Relaxed point defects in Sc2CaSe4 (Fd-3m)

Each is one defect in a periodic cell, named by the atoms that it adds and removes. Nearby atoms may have rearranged, and its site needn't be the most stable one. Unless it was free, the lattice is the bulk crystal's, which may come from another functional.

One interstitial H atom (Ca8HSc16Se32, charge +1), loosely relaxed in r2SCAN+rVV10:
57
Lattice="0 11.4906 0 -11.4906 0 0 0 0 11.4906" pbc="T T T"
Sc -8.502 2.976 0.021
Sc -11.313 0.055 0.062
Se -3.015 5.957 0.052
Se -5.507 8.552 0.083
Sc -2.751 8.688 0.083
Se -8.598 0.26 0.271
Se -11.189 2.8 0.307
Ca -4.545 1.274 1.302
Ca -10.066 6.998 1.488
Se -5.742 5.816 2.555
Se -11.185 0.269 2.814
Se -8.155 2.793 2.824
Sc -3.054 5.71 2.762
Se -3.059 8.397 2.763
Sc -5.786 8.516 2.806
Sc -0.407 2.855 2.9
Se -2.986 2.928 2.959
Se -0.34 5.525 3.05
Se -8.505 8.756 2.956
Sc -8.502 11.46 2.98
Se -5.821 11.198 3.176
H -9.343 3.438 3.463
Ca -1.42 10.097 4.219
Ca -6.184 5.28 5.317
Se -3.063 5.489 5.52
Se -0.366 2.998 5.579
Se -5.978 8.423 5.561
Sc -3.079 2.731 5.733
Se -8.966 5.701 5.739
Sc -8.739 8.44 5.659
Se -8.443 11.146 5.678
Se -5.769 2.518 5.849
Sc -0.184 5.709 5.758
Se -11.463 8.416 5.904
Sc -5.751 11.305 5.873
Se -3.04 0.024 5.981
Ca -10.039 1.472 7.02
Ca -4.118 7.322 7.356
Se -3.083 2.74 8.422
Se -5.981 5.527 8.45
Se -8.766 8.339 8.354
Sc -5.807 2.768 8.549
Sc -8.743 5.644 8.481
Se -11.468 5.89 8.458
Se -5.533 0.045 8.578
Sc -2.769 0.064 8.709
Sc -11.421 8.652 8.659
Se -8.52 2.945 8.809
Se -0.019 11.405 8.824
Se -2.585 8.892 8.911
Ca -7.34 9.988 10.043
Ca -1.424 4.174 10.116
Se -5.817 3.151 11.231
Se -8.421 5.674 11.188
Sc -5.724 5.846 11.345
Se -0.003 8.818 11.412
Se -2.54 11.423 11.445

One interstitial H atom (Ca8HSc16Se32, charge -1), relaxed in r2SCAN+rVV10:
57
Lattice="0 11.4906 0 -11.4906 0 0 0 0 11.4906" pbc="T T T"
Se -3.032 5.898 0.019
Se -5.601 8.468 0.018
Se -8.787 0.161 0.339
Se -11.343 2.717 0.34
Ca -4.312 1.445 1.479
Ca -10.061 7.192 1.479
Se 0 0.014 2.636
Se -5.58 5.92 2.587
Se -3.049 8.451 2.582
Se -8.644 2.862 2.652
Sc -2.841 5.713 2.757
Sc -5.787 8.66 2.756
Se -0.144 5.525 3.048
Se -5.978 11.358 3.044
Se -2.657 3.013 3.057
Se -8.487 8.848 3.054
Sc -8.846 0.219 3.246
Sc -11.287 2.659 3.25
Ca -7.086 4.418 4.329
Ca -1.549 9.955 4.328
H -10.074 1.422 4.429
Se -2.855 5.733 5.486
Se -5.77 8.648 5.486
Sc -3.008 2.997 5.727
Sc -0.116 5.882 5.717
Sc -8.506 8.496 5.723
Sc -5.621 11.387 5.713
Se -0.362 3.241 5.847
Se -8.262 11.141 5.841
Se -2.944 0.259 5.893
Se -5.685 2.633 5.895
Se -8.87 5.819 5.895
Se -11.244 8.56 5.891
Ca -10.061 1.44 6.821
Ca -4.318 7.184 7.336
Se -5.511 0.083 8.454
Se -3.127 2.802 8.462
Se -11.421 5.999 8.456
Se -8.701 8.384 8.459
Sc -2.806 0.096 8.61
Sc -5.836 2.785 8.616
Sc -8.72 5.677 8.617
Sc -11.409 8.706 8.608
Se -8.58 2.931 8.731
Se -6.009 5.496 8.7
Se -2.629 8.877 8.691
Se -0.062 11.448 8.73
Ca -1.338 4.213 10.052
Ca -7.288 10.163 10.058
Se -5.93 2.991 11.306
Se -8.511 5.574 11.307
Se -0.127 8.792 11.3
Se -2.712 11.375 11.302
Sc -5.78 5.72 11.397
Sc -2.853 8.647 11.391
Sc -11.453 0.051 11.451
Sc -8.677 2.826 11.457

One interstitial H atom (Ca8HSc16Se32, atomic moments summing to 0.6 μB), relaxed in r2SCAN+rVV10:
57
Lattice="0 11.4906 0 -11.4906 0 0 0 0 11.4906" pbc="T T T"
Sc -2.889 8.615 0.005
Se -3.055 5.895 0.145
Se -5.608 8.448 0.146
Se -8.799 0.165 0.193
Se -11.336 2.706 0.192
Ca -4.32 1.441 1.46
Ca -10.061 7.182 1.461
Se -11.409 0.092 2.669
Se -8.632 2.868 2.655
Se -5.601 5.905 2.683
Se -3.057 8.446 2.708
Sc -8.69 0.064 2.942
Sc -11.436 2.812 2.943
Sc -2.877 5.725 2.858
Sc -5.778 8.63 2.858
Se -2.685 3.009 3.042
Se -0.167 5.564 3.038
Se -8.493 8.817 3.043
Se -5.938 11.338 3.037
H -9.744 1.765 3.749
Ca -1.478 10.025 4.322
Ca -7.104 4.398 4.418
Se -0.184 3.059 5.641
Se -2.761 5.589 5.577
Se -5.915 8.741 5.578
Se -8.446 11.32 5.641
Sc -2.89 2.87 5.749
Sc -0.047 5.769 5.744
Sc -8.634 8.614 5.749
Sc -5.738 11.455 5.743
Se -3.033 0.155 5.918
Se -5.591 2.674 5.918
Se -8.826 5.913 5.918
Se -11.348 8.473 5.919
Ca -10.079 1.426 7.181
Ca -4.315 7.187 7.207
Se -5.599 0.142 8.465
Se -3.036 2.717 8.471
Se -11.361 5.906 8.466
Se -8.788 8.469 8.471
Sc -2.893 0.001 8.635
Sc -5.742 2.855 8.631
Sc -8.648 5.765 8.631
Sc -0.015 8.613 8.635
Se -8.47 3.036 8.736
Se -5.929 5.574 8.759
Se -2.724 8.782 8.786
Se -0.178 11.327 8.773
Ca -1.434 4.296 10.078
Ca -7.207 10.069 10.079
Se -5.922 3.011 11.332
Se -8.492 5.579 11.332
Se -0.172 8.762 11.342
Se -2.742 11.331 11.341
Sc -8.646 2.855 11.408
Sc -5.772 5.731 11.472
Sc -0.021 11.483 11.47
